Relaxed structures: P-62m CaAgP(10-10) on R-3c Al2O3(0001)

2 cells of CaAgP(10-10) on 3 of Al2O3(0001), with [1-21-3] along [10-10]; the film is strained by +1.7% and −1.4% in the plane and +0.1% along its normal. The learned potential PET-MAD placed the film on the substrate, for up to three pairs of terminations. DFT then relaxed up to 6 Å on each side of the interface, with the rest of the substrate held and the rest of the film rigid, and the same atoms of each slab alone.

The interface (24 Ag, 48 Al, 24 Ca, 72 O and 24 P atoms), relaxed in r2SCAN+rVV10:
192
Lattice="0 8.2256 0 -7.1236 -4.1128 0 0 0 53.76" pbc="T T F"
Al -2.374 -1.37 6.572
Al -4.748 2.742 6.572
Al 0.001 2.742 6.572
O -6.32 -2.845 6.765
O -4.053 -1.332 6.764
O -6.249 0.062 6.765
O -1.5 0.062 6.765
O -3.945 1.268 6.765
O -6.427 2.781 6.764
O -1.678 2.781 6.764
O -3.874 4.175 6.765
O -1.571 5.381 6.765
Al -2.374 1.37 7.647
Al -4.749 5.483 7.647
Al 0 5.483 7.647
Al -4.749 0 7.911
Al 0 0 7.911
Al -2.374 4.112 7.911
O -5.489 -1.463 8.911
O -3.112 0.089 8.911
O -5.646 1.371 8.912
O -0.896 1.371 8.912
O -3.115 2.649 8.911
O -5.486 4.202 8.911
O -0.737 4.202 8.911
O -3.271 5.484 8.912
O -0.74 6.762 8.911
Al -4.749 2.741 9.786
Al 0 2.741 9.786
Al -2.374 6.854 9.786
Al -4.749 -2.742 10.243
Al -2.375 1.371 10.243
Al 0 5.484 10.243
O -6.396 -2.631 11.089
O -3.829 -1.371 11.089
O -6.396 -0.111 11.089
O -1.647 -0.111 11.089
O -4.022 1.482 11.089
O -6.203 2.742 11.089
O -1.454 2.742 11.089
O -4.022 4.001 11.089
O -1.647 5.595 11.089
Al -4.749 0 11.927
Al 0 0 11.927
Al -2.374 4.113 11.927
Al -2.374 -1.371 12.409
Al -4.749 2.742 12.409
Al 0 2.742 12.409
O -5.476 -1.259 13.247
O -3.295 0 13.247
O -5.476 1.26 13.247
O -0.727 1.259 13.247
O -3.102 2.853 13.247
O -5.669 4.113 13.247
O -0.92 4.113 13.247
O -3.102 5.372 13.247
O -0.727 6.966 13.247
Al -4.749 -2.742 14.085
Al -2.374 1.371 14.085
Al 0 5.484 14.085
Al -4.749 0 14.568
Al 0 0 14.568
Al -2.374 4.113 14.568
O -6.203 -2.742 15.406
O -4.022 -1.482 15.406
O -6.396 0.111 15.406
O -1.647 0.111 15.406
O -3.829 1.371 15.406
O -6.396 2.63 15.406
O -1.647 2.631 15.406
O -4.022 4.224 15.406
O -1.454 5.484 15.406
Al -2.374 -1.371 16.244
Al -4.749 2.742 16.244
Al 0 2.742 16.244
Al -4.749 -2.742 16.727
Al -2.374 1.371 16.727
Al 0 5.484 16.727
O -5.669 -1.371 17.565
O -3.102 -0.111 17.565
O -5.476 1.482 17.565
O -0.727 1.482 17.565
O -3.295 2.742 17.565
O -5.476 4.001 17.565
O -0.727 4.001 17.565
O -3.102 5.595 17.565
O -0.92 6.855 17.565
Al -4.759 0.025 18.435
Al -7.089 4.117 18.422
Al -2.389 4.08 18.415
Al -2.383 6.845 18.745
Al -4.748 2.75 18.922
Al -0.004 2.75 18.914
O -6.401 -2.861 19.71
O -4.019 1.264 19.742
O -6.409 2.842 19.743
O -1.654 2.874 19.716
O -3.833 4.151 19.708
O -3.936 -1.297 19.79
O -1.581 -0.106 19.841
O -6.201 0.032 19.757
O -1.65 5.494 19.829
Al -4.778 5.463 20.741
Al -7.059 1.389 20.806
Al -2.415 1.412 20.81
Al -2.391 4.098 21.031
Al -4.791 0.097 21.081
Al -7.075 4.096 21.078
Al -2.356 -1.322 21.239
O -5.509 -1.385 21.849
O -0.885 1.307 21.787
O -3.112 2.712 21.841
O -3.211 0.041 21.93
O -5.512 4.215 21.877
O -0.772 4.169 21.887
O -3.213 5.509 21.88
O -0.739 6.786 21.938
O -5.582 1.428 22.024
Al -0.052 2.64 22.47
Al -4.645 2.891 22.647
Ca -4.322 -1.536 23.811
Ca -0.936 5.214 23.912
P -7.12 -1.687 24.74
P -3.767 4.029 24.693
Ag -1.315 0.222 25.099
Ag -4.952 1.93 25.343
P -3.562 0.015 26.432
P -0.196 6.376 26.521
Ag -6.277 -0.26 26.626
Ca -2.175 2.699 26.583
Ca -5.767 4.767 26.564
Ag -2.795 5.753 26.642
Ag -1.425 -0.053 28.137
Ag -5.048 1.959 28.179
P -0.072 2.257 28.632
P -3.671 4.25 28.631
Ca -4.369 -1.103 29.057
Ca -0.843 5.076 29.077
Ca -2.605 1.998 30.156
Ca -6.167 4.055 30.156
P -1.867 -0.844 30.631
P -5.428 1.212 30.631
Ag -6.764 -1.098 31.126
Ag -3.202 5.071 31.126
P -5.429 -2.898 32.655
Ca -3.963 -0.372 32.656
Ag -0.987 0.679 32.656
Ag -4.549 2.736 32.656
P -1.867 3.271 32.655
Ca -0.401 5.798 32.656
Ag -6.766 -1.097 34.185
Ag -3.204 5.072 34.185
P -1.868 -0.844 34.679
P -5.43 1.212 34.679
Ca -2.605 1.999 35.155
Ca -6.167 4.055 35.155
Ca -4.386 -1.086 36.228
Ca -0.824 5.083 36.228
P -0.086 2.24 36.703
P -3.647 4.297 36.703
Ag -1.421 -0.07 37.198
Ag -4.983 1.986 37.198
Ag -6.33 -0.349 38.728
P -3.648 0.187 38.727
Ca -2.182 2.713 38.727
Ca -5.743 4.769 38.727
Ag -2.768 5.82 38.728
P -0.086 6.356 38.727
Ag -1.423 -0.069 40.257
Ag -4.985 1.988 40.257
P -0.087 2.241 40.751
P -3.649 4.297 40.751
Ca -4.386 -1.086 41.226
Ca -0.824 5.083 41.226
Ca -2.605 1.998 42.3
Ca -6.167 4.055 42.3
P -1.866 -0.835 42.735
P -5.427 1.221 42.735
Ag -6.768 -1.098 43.243
Ag -3.206 5.072 43.243
Ca -3.947 -0.328 44.806
Ag -0.976 0.708 44.754
Ag -4.538 2.765 44.754
Ca -0.386 5.841 44.806
P -5.426 -2.897 44.871
P -1.864 3.272 44.871
Ag -6.633 -0.864 46.158
Ag -3.071 5.305 46.158
P -1.828 -0.771 46.765
P -5.39 1.285 46.765
Ca -2.727 1.785 47.227
Ca -6.289 3.841 47.227

The strained slab of P-62m CaAgP(10-10) alone (24 Ag, 24 Ca and 24 P atoms), relaxed in r2SCAN+rVV10:
72
Lattice="0 8.2256 0 -7.1236 -4.1128 0 0 0 38.4" pbc="T T F"
Ca -4.504 -1.297 7.662
Ca -0.942 4.872 7.662
P -0.038 2.326 8.124
P -3.6 4.382 8.124
Ag -1.29 0.159 8.743
Ag -4.852 2.215 8.743
P -3.647 0.186 10.005
P -0.086 6.355 10.005
Ag -6.318 -0.325 10.136
Ca -2.165 2.755 10.082
Ca -5.727 4.812 10.082
Ag -2.756 5.845 10.136
Ag -1.426 -0.074 11.652
Ag -4.988 1.982 11.652
P -0.083 2.25 12.148
P -3.644 4.306 12.148
Ca -4.378 -1.079 12.584
Ca -0.816 5.091 12.584
Ca -2.596 2.013 13.662
Ca -6.158 4.069 13.662
P -1.858 -0.83 14.137
P -5.42 1.227 14.137
Ag -6.755 -1.084 14.631
Ag -3.193 5.086 14.631
P -5.42 -2.883 16.16
Ca -3.954 -0.357 16.161
Ag -0.979 0.694 16.162
Ag -4.54 2.751 16.162
P -1.858 3.286 16.16
Ca -0.392 5.812 16.161
Ag -6.757 -1.082 17.69
Ag -3.195 5.087 17.69
P -1.859 -0.829 18.185
P -5.421 1.227 18.185
Ca -2.596 2.013 18.66
Ca -6.158 4.07 18.66
Ca -4.377 -1.071 19.733
Ca -0.815 5.098 19.733
P -0.077 2.255 20.208
P -3.639 4.311 20.208
Ag -1.412 -0.055 20.703
Ag -4.974 2.001 20.703
Ag -6.321 -0.334 22.234
P -3.639 0.202 22.232
Ca -2.173 2.728 22.233
Ca -5.735 4.784 22.233
Ag -2.76 5.835 22.234
P -0.077 6.371 22.232
Ag -1.414 -0.054 23.762
Ag -4.976 2.002 23.762
P -0.078 2.255 24.257
P -3.64 4.312 24.257
Ca -4.377 -1.071 24.732
Ca -0.815 5.098 24.732
Ca -2.596 2.013 25.805
Ca -6.158 4.069 25.805
P -1.857 -0.821 26.241
P -5.419 1.236 26.241
Ag -6.759 -1.083 26.748
Ag -3.197 5.086 26.748
Ca -3.939 -0.313 28.312
Ag -0.967 0.723 28.26
Ag -4.529 2.779 28.26
Ca -0.377 5.856 28.312
P -5.417 -2.882 28.376
P -1.855 3.287 28.376
Ag -6.624 -0.85 29.663
Ag -3.062 5.319 29.663
P -1.82 -0.756 30.27
P -5.381 1.3 30.27
Ca -2.718 1.799 30.732
Ca -6.28 3.856 30.732

The interface (24 Ag, 48 Al, 24 Ca, 72 O and 24 P atoms), relaxed in r2SCAN+rVV10:
192
Lattice="0 8.2256 0 -7.1236 -4.1128 0 0 0 53.76" pbc="T T F"
Al -2.374 -1.37 6.75
Al -4.748 2.742 6.75
Al 0.001 2.742 6.75
O -6.32 -2.845 6.943
O -4.053 -1.332 6.942
O -6.249 0.062 6.942
O -1.5 0.062 6.942
O -3.945 1.268 6.943
O -6.427 2.781 6.942
O -1.678 2.781 6.942
O -3.874 4.175 6.942
O -1.571 5.381 6.943
Al -2.374 1.37 7.825
Al -4.749 5.483 7.825
Al 0 5.483 7.825
Al -4.749 0 8.089
Al 0 0 8.089
Al -2.374 4.112 8.089
O -5.489 -1.463 9.089
O -3.112 0.089 9.089
O -5.646 1.371 9.09
O -0.896 1.371 9.09
O -3.115 2.649 9.089
O -5.486 4.202 9.089
O -0.737 4.202 9.089
O -3.271 5.484 9.09
O -0.74 6.762 9.089
Al -4.749 2.741 9.964
Al 0 2.741 9.964
Al -2.374 6.854 9.964
Al -4.749 -2.742 10.421
Al -2.375 1.371 10.421
Al 0 5.484 10.421
O -6.396 -2.631 11.266
O -3.829 -1.371 11.266
O -6.396 -0.111 11.266
O -1.647 -0.111 11.266
O -4.022 1.482 11.266
O -6.203 2.742 11.266
O -1.454 2.742 11.266
O -4.022 4.001 11.266
O -1.647 5.595 11.266
Al -4.749 0 12.104
Al 0 0 12.104
Al -2.374 4.113 12.104
Al -2.374 -1.371 12.587
Al -4.749 2.742 12.587
Al 0 2.742 12.587
O -5.476 -1.259 13.425
O -3.295 0 13.425
O -5.476 1.26 13.425
O -0.727 1.259 13.425
O -3.102 2.853 13.425
O -5.669 4.113 13.425
O -0.92 4.113 13.425
O -3.102 5.372 13.425
O -0.727 6.966 13.425
Al -4.749 -2.742 14.263
Al -2.374 1.371 14.263
Al 0 5.484 14.263
Al -4.749 0 14.746
Al 0 0 14.746
Al -2.374 4.113 14.746
O -6.203 -2.742 15.584
O -4.022 -1.482 15.584
O -6.396 0.111 15.584
O -1.647 0.111 15.584
O -3.829 1.371 15.584
O -6.396 2.63 15.584
O -1.647 2.631 15.584
O -4.022 4.224 15.584
O -1.454 5.484 15.584
Al -2.374 -1.371 16.422
Al -4.749 2.742 16.422
Al 0 2.742 16.422
Al -4.749 -2.742 16.905
Al -2.374 1.371 16.905
Al 0 5.484 16.905
O -5.669 -1.371 17.743
O -3.102 -0.111 17.743
O -5.476 1.482 17.743
O -0.727 1.482 17.743
O -3.295 2.742 17.743
O -5.476 4.001 17.743
O -0.727 4.001 17.743
O -3.102 5.595 17.743
O -0.92 6.855 17.743
Al -4.758 -0.029 18.585
Al -0.019 0.037 18.605
Al -2.341 4.109 18.626
Al -4.755 2.743 18.919
Al -7.118 -1.371 19.103
Al -2.368 6.839 19.095
O -6.383 -2.862 19.883
O -4.025 -1.253 19.884
O -6.226 0.03 19.919
O -1.448 -0.011 19.895
O -1.652 2.852 19.931
O -1.637 5.343 19.95
O -4.039 1.385 19.965
O -6.284 2.786 20.017
O -3.922 4.039 20.001
Al -2.336 1.378 20.925
Al -4.762 -2.703 20.976
Al -0.025 5.429 21.044
Al -4.776 -0.019 21.177
Al -0.04 0.001 21.239
Al -2.326 4.116 21.303
Al -4.786 2.791 21.403
O -5.467 -1.399 22.007
O -3.198 0.138 21.995
O -0.892 1.331 22.025
O -5.558 4.209 22.039
O -5.564 1.355 22.103
O -3.152 2.705 22.087
O -3.208 5.476 22.073
O -0.768 6.787 22.072
O -0.76 4.111 22.249
Al -7.027 -1.55 22.729
Al -2.429 -1.277 22.669
Ca -3.938 1.546 23.997
Ca -0.951 4.679 24.636
Ag -7.01 3.559 24.843
Ag -4.191 5.162 24.77
P -2.603 -0.819 24.916
P -6.628 -2.074 24.956
Ag -4.97 -0.584 26.157
Ag -1.614 1.369 26.177
P -6.292 1.688 26.544
P -2.896 3.651 26.508
Ca -5.648 4.508 27.233
Ca -2.04 6.442 27.334
Ca -0.296 3.431 28.058
Ca -3.878 1.42 28.179
P -4.604 -1.416 28.701
P -1.056 0.629 28.7
Ag -6.796 2.411 29.199
Ag -3.28 4.44 29.208
Ca -6.071 -3.003 30.691
Ca -2.51 -0.947 30.691
Ag -5.494 0.099 30.692
Ag -1.932 2.155 30.692
P -4.617 2.69 30.69
P -1.055 4.746 30.69
Ag -6.845 2.432 32.22
Ag -3.283 4.489 32.22
P -4.615 -1.425 32.715
P -1.053 0.631 32.715
Ca -3.883 1.414 33.19
Ca -0.322 3.471 33.19
Ca -5.664 4.499 34.263
Ca -2.102 6.555 34.263
P -6.395 1.66 34.738
P -2.833 3.717 34.738
Ag -5.062 -0.651 35.233
Ag -1.5 1.405 35.233
P -6.398 -2.451 36.762
P -2.836 -0.395 36.762
Ca -4.29 2.138 36.763
Ca -0.729 4.194 36.763
Ag -3.713 5.24 36.764
Ag -0.151 7.296 36.764
Ag -5.064 -0.652 38.292
Ag -1.502 1.404 38.292
P -6.396 1.659 38.787
P -2.834 3.716 38.787
Ca -5.664 4.499 39.262
Ca -2.102 6.555 39.262
Ca -3.883 1.414 40.335
Ca -0.321 3.471 40.335
P -4.614 -1.424 40.81
P -1.052 0.632 40.81
Ag -6.843 2.434 41.305
Ag -3.281 4.49 41.305
Ag -5.497 0.103 42.817
Ag -1.935 2.159 42.817
P -4.628 2.714 42.754
P -1.067 4.771 42.754
Ca -6.081 -2.997 42.852
Ca -2.52 -0.941 42.852
Ag -6.865 2.463 44.324
Ag -3.303 4.52 44.324
P -4.598 -1.454 44.883
P -1.036 0.603 44.883
Ca -3.961 1.551 45.253
Ca -0.399 3.607 45.253
Ca -5.619 4.424 46.55
Ca -2.057 6.48 46.55
P -6.461 1.765 46.805
P -2.899 3.821 46.805
Ag -5.235 -0.347 47.071
Ag -1.673 1.709 47.071

The strained slab of P-62m CaAgP(10-10) alone (24 Ag, 24 Ca and 24 P atoms), relaxed in r2SCAN+rVV10:
72
Lattice="0 8.2256 0 -7.1236 -4.1128 0 0 0 35.84" pbc="T T F"
P -6.432 -2.404 6.736
P -2.872 -0.346 6.736
Ca -4.274 2.079 6.719
Ca -0.711 4.132 6.719
Ag -3.854 5.462 6.887
Ag -0.293 7.518 6.887
Ag -5.086 -0.626 8.211
Ag -1.525 1.429 8.211
P -6.396 1.64 8.598
P -2.834 3.697 8.598
Ca -5.686 4.525 9.183
Ca -2.124 6.582 9.182
Ca -3.877 1.393 10.228
Ca -0.315 3.449 10.228
P -4.619 -1.426 10.753
P -1.057 0.631 10.753
Ag -6.855 2.435 11.219
Ag -3.292 4.493 11.22
Ca -6.083 -3.003 12.736
Ca -2.521 -0.947 12.736
Ag -5.505 0.099 12.736
Ag -1.944 2.155 12.736
P -4.628 2.689 12.735
P -1.066 4.746 12.735
Ag -6.856 2.432 14.265
Ag -3.294 4.488 14.265
P -4.626 -1.426 14.759
P -1.064 0.631 14.759
Ca -3.895 1.414 15.235
Ca -0.333 3.47 15.235
Ca -5.675 4.498 16.308
Ca -2.114 6.555 16.308
P -6.406 1.66 16.783
P -2.844 3.716 16.783
Ag -5.073 -0.652 17.278
Ag -1.511 1.405 17.278
P -6.409 -2.452 18.807
P -2.847 -0.395 18.807
Ca -4.302 2.138 18.808
Ca -0.74 4.194 18.808
Ag -3.724 5.239 18.808
Ag -0.163 7.296 18.808
Ag -5.075 -0.653 20.337
Ag -1.513 1.404 20.337
P -6.407 1.659 20.831
P -2.845 3.715 20.831
Ca -5.676 4.498 21.306
Ca -2.114 6.555 21.306
Ca -3.895 1.414 22.38
Ca -0.333 3.47 22.38
P -4.625 -1.425 22.855
P -1.064 0.632 22.855
Ag -6.854 2.433 23.349
Ag -3.292 4.489 23.349
P -4.64 2.714 24.799
P -1.078 4.77 24.799
Ca -6.093 -2.998 24.897
Ca -2.531 -0.941 24.897
Ag -5.508 0.102 24.861
Ag -1.947 2.159 24.861
Ag -6.876 2.463 26.369
Ag -3.314 4.519 26.369
P -4.61 -1.454 26.927
P -1.048 0.602 26.927
Ca -3.973 1.55 27.297
Ca -0.411 3.607 27.297
Ca -5.63 4.423 28.594
Ca -2.069 6.479 28.594
P -6.472 1.764 28.849
P -2.91 3.821 28.849
Ag -5.246 -0.348 29.115
Ag -1.684 1.709 29.115

The interface (24 Ag, 48 Al, 24 Ca, 72 O and 24 P atoms), relaxed in r2SCAN+rVV10:
192
Lattice="0 8.2256 0 -7.1236 -4.1128 0 0 0 53.76" pbc="T T F"
Al -2.374 -1.37 6.864
Al -4.748 2.742 6.864
Al 0.001 2.742 6.864
O -6.32 -2.845 7.057
O -4.053 -1.332 7.056
O -6.249 0.062 7.057
O -1.5 0.062 7.057
O -3.945 1.268 7.057
O -6.427 2.781 7.056
O -1.678 2.781 7.056
O -3.874 4.175 7.057
O -1.571 5.381 7.057
Al -2.374 1.37 7.94
Al -4.749 5.483 7.94
Al 0 5.483 7.94
Al -4.749 0 8.203
Al 0 0 8.203
Al -2.374 4.112 8.203
O -5.489 -1.463 9.203
O -3.112 0.089 9.204
O -5.646 1.371 9.205
O -0.896 1.371 9.205
O -3.115 2.649 9.203
O -5.486 4.202 9.204
O -0.737 4.202 9.204
O -3.271 5.484 9.205
O -0.74 6.762 9.203
Al -4.749 2.741 10.078
Al 0 2.741 10.078
Al -2.374 6.854 10.078
Al -4.749 -2.742 10.535
Al -2.375 1.371 10.535
Al 0 5.484 10.535
O -6.396 -2.631 11.381
O -3.829 -1.371 11.381
O -6.396 -0.111 11.381
O -1.647 -0.111 11.381
O -4.022 1.482 11.381
O -6.203 2.742 11.381
O -1.454 2.742 11.381
O -4.022 4.001 11.381
O -1.647 5.595 11.381
Al -4.749 0 12.219
Al 0 0 12.219
Al -2.374 4.113 12.219
Al -2.374 -1.371 12.701
Al -4.749 2.742 12.701
Al 0 2.742 12.701
O -5.476 -1.259 13.54
O -3.295 0 13.54
O -5.476 1.26 13.54
O -0.727 1.259 13.54
O -3.102 2.853 13.54
O -5.669 4.113 13.54
O -0.92 4.113 13.54
O -3.102 5.372 13.54
O -0.727 6.966 13.54
Al -4.749 -2.742 14.378
Al -2.374 1.371 14.378
Al 0 5.484 14.378
Al -4.749 0 14.86
Al 0 0 14.86
Al -2.374 4.113 14.86
O -6.203 -2.742 15.698
O -4.022 -1.482 15.698
O -6.396 0.111 15.698
O -1.647 0.111 15.698
O -3.829 1.371 15.698
O -6.396 2.63 15.698
O -1.647 2.631 15.698
O -4.022 4.224 15.698
O -1.454 5.484 15.698
Al -2.374 -1.371 16.536
Al -4.749 2.742 16.536
Al 0 2.742 16.536
Al -4.749 -2.742 17.019
Al -2.374 1.371 17.019
Al 0 5.484 17.019
O -5.669 -1.371 17.857
O -3.102 -0.111 17.857
O -5.476 1.482 17.857
O -0.727 1.482 17.857
O -3.295 2.742 17.857
O -5.476 4.001 17.857
O -0.727 4.001 17.857
O -3.102 5.595 17.857
O -0.92 6.855 17.857
Al -4.769 -0.037 18.706
Al -0.013 0.032 18.729
Al -2.349 4.116 18.711
Al -4.749 2.739 19.051
Al -2.37 -1.359 19.207
Al -0.002 2.751 19.214
O -6.391 -2.856 20.017
O -4.017 -1.211 19.997
O -6.201 0.041 19.996
O -1.647 2.836 20.04
O -1.621 5.371 19.98
O -1.454 0.017 20.081
O -6.309 2.812 20.107
O -3.925 4.033 20.071
O -4.027 1.397 20.174
Al -4.775 -2.7 21.039
Al -0.023 5.462 21.023
Al -2.315 1.385 21.17
Al -4.736 -0.011 21.345
Al -2.324 4.119 21.32
Al -0.017 0.047 21.384
Al -4.728 2.743 21.587
O -3.236 5.47 21.978
O -5.472 -1.409 22.094
O -5.619 1.358 22.208
O -3.09 2.734 22.206
O -5.529 4.176 22.181
O -0.767 4.239 22.16
O -0.75 6.835 22.224
O -3.167 0.081 22.3
O -0.801 1.409 22.281
Al -7.019 -1.229 22.839
Al -2.445 6.755 22.793
Ca -6.949 1.943 24.266
Ag -4.05 3.81 24.356
Ag -0.774 1.064 24.611
Ca -3.793 0.345 24.919
P -6.516 -0.699 25.027
P -2.721 5.897 24.957
Ca -5.36 -2.757 26.429
Ca -1.868 3.505 26.391
P -4.748 2.612 26.536
P -1.194 0.605 26.899
Ag -6.037 0.436 27.304
Ag -2.416 6.629 27.323
Ca -6.799 3.124 28.75
P -4.721 -1.433 28.841
Ca -3.289 1.103 28.774
Ag -0.278 2.13 28.849
P -1.152 4.73 28.848
Ag -3.811 4.211 28.879
Ag -6.056 0.36 30.329
Ag -2.494 6.529 30.329
P -1.158 0.613 30.824
P -4.72 2.669 30.824
Ca -5.457 -2.714 31.299
Ca -1.895 3.455 31.299
Ca -3.676 0.37 32.372
Ca -0.114 6.54 32.372
P -6.499 -0.416 32.847
P -2.937 5.753 32.847
Ag -0.711 1.386 33.342
Ag -4.273 3.443 33.342
Ca -5.033 -2 34.872
Ag -2.058 -0.949 34.872
Ag -5.62 1.108 34.872
P -2.938 1.643 34.871
P -6.5 3.7 34.871
Ca -1.472 4.17 34.872
Ag -0.713 1.388 36.401
Ag -4.275 3.444 36.401
P -6.5 -0.416 36.895
P -2.939 5.753 36.895
Ca -3.676 0.371 37.371
Ca -0.114 6.54 37.371
Ca -5.457 -2.714 38.444
Ca -1.895 3.455 38.444
P -1.157 0.612 38.919
P -4.718 2.669 38.919
Ag -6.054 0.358 39.414
Ag -2.492 6.527 39.414
P -4.719 -1.441 40.943
Ca -3.253 1.085 40.943
Ag -0.277 2.136 40.944
Ca -6.814 3.141 40.943
Ag -3.839 4.192 40.944
P -1.157 4.728 40.943
Ag -6.056 0.36 42.473
Ag -2.494 6.529 42.473
P -1.155 0.61 42.935
P -4.717 2.666 42.935
Ca -5.468 -2.742 43.438
Ca -1.907 3.427 43.438
Ca -3.654 0.398 44.478
Ca -0.093 6.567 44.478
P -6.505 -0.426 45.078
P -2.943 5.743 45.078
Ag -0.703 1.397 45.473
Ag -4.265 3.453 45.473
Ag -1.942 -0.757 46.809
Ag -5.504 1.3 46.809
Ca -5.08 -2.066 46.943
Ca -1.519 4.103 46.943
P -2.921 1.66 46.961
P -6.483 3.716 46.961

The strained slab of P-62m CaAgP(10-10) alone (24 Ag, 24 Ca and 24 P atoms), relaxed in r2SCAN+rVV10:
72
Lattice="0 8.2256 0 -7.1236 -4.1128 0 0 0 35.84" pbc="T T F"
Ag -0.56 1.677 6.711
Ag -4.122 3.734 6.712
P -6.46 -0.317 7.002
P -2.898 5.853 7.002
Ca -3.729 0.301 7.215
Ca -0.168 6.47 7.215
Ca -5.39 -2.575 8.53
Ca -1.828 3.594 8.53
P -1.184 0.595 8.893
P -4.746 2.651 8.893
Ag -6.035 0.422 9.458
Ag -2.474 6.59 9.458
Ca -3.263 1.108 10.931
Ca -6.825 3.165 10.931
P -4.72 -1.416 11.021
Ag -0.293 2.143 10.985
Ag -3.854 4.199 10.986
P -1.158 4.753 11.022
Ag -6.065 0.369 12.488
Ag -2.503 6.539 12.488
P -1.167 0.622 12.982
P -4.729 2.679 12.982
Ca -5.466 -2.704 13.457
Ca -1.904 3.465 13.457
Ca -3.685 0.38 14.531
Ca -0.123 6.549 14.531
P -6.508 -0.406 15.006
P -2.947 5.763 15.006
Ag -0.72 1.396 15.501
Ag -4.282 3.453 15.501
Ca -5.043 -1.99 17.03
Ag -2.068 -0.939 17.031
Ag -5.629 1.117 17.031
P -2.947 1.653 17.029
P -6.509 3.71 17.029
Ca -1.481 4.179 17.03
Ag -0.722 1.398 18.56
Ag -4.284 3.454 18.56
P -6.51 -0.406 19.054
P -2.948 5.763 19.054
Ca -3.685 0.38 19.529
Ca -0.123 6.55 19.529
Ca -5.466 -2.704 20.603
Ca -1.904 3.465 20.603
P -1.166 0.622 21.078
P -4.728 2.679 21.078
Ag -6.063 0.368 21.572
Ag -2.501 6.537 21.572
P -4.728 -1.431 23.101
Ca -3.262 1.095 23.102
Ag -0.287 2.146 23.103
Ca -6.824 3.151 23.102
Ag -3.849 4.202 23.103
P -1.166 4.738 23.101
Ag -6.065 0.369 24.631
Ag -2.503 6.539 24.631
P -1.165 0.62 25.094
P -4.727 2.676 25.094
Ca -5.478 -2.732 25.596
Ca -1.916 3.437 25.596
Ca -3.664 0.407 26.637
Ca -0.102 6.577 26.637
P -6.515 -0.416 27.237
P -2.953 5.753 27.237
Ag -0.712 1.407 27.632
Ag -4.274 3.463 27.632
Ag -1.952 -0.747 28.967
Ag -5.513 1.309 28.967
Ca -5.09 -2.056 29.102
P -2.93 1.67 29.119
P -6.492 3.726 29.119
Ca -1.528 4.113 29.102
